Relaxed crystal structures

SrIn2As2 (P63/mmc), relaxed in r2SCANh:
{"group": "P6_3/mmc", "cell": {"a": 4.239, "c": 18.202}, "sites": [["Sr", "2a", 0, 0, 0], ["In", "4f", "1/3", "2/3", 0.1734], ["As", "4f", "1/3", "2/3", 0.6092]]}

In3AsTe3 (Cm), relaxed in r2SCAN+rVV10:
{"group": "Cm", "cell": {"a": 14.467, "b": 4.343, "c": 7.574, "beta": 99.51}, "sites": [["In", "2a", 0, 0, 0], ["In", "2a", 0.2426, 0, 0.774], ["In", "2a", 0.4942, 0, 0.5207], ["As", "2a", 0.4293, 0, 0.8245], ["Te", "2a", 0.1902, 0, 0.1027], ["Te", "2a", 0.6894, 0, 0.5347], ["Te", "2a", 0.9116, 0, 0.3126]]}

NaInAl2Te4 (I422), relaxed in r2SCAN+rVV10:
{"group": "I422", "cell": {"a": 8.32, "c": 6.804}, "sites": [["In", "2a", 0, 0, 0], ["Na", "2b", 0, 0, 0.5], ["Al", "4c", 0, 0.5, 0], ["Te", "8j", 0.1719, 0.6719, 0.25]]}
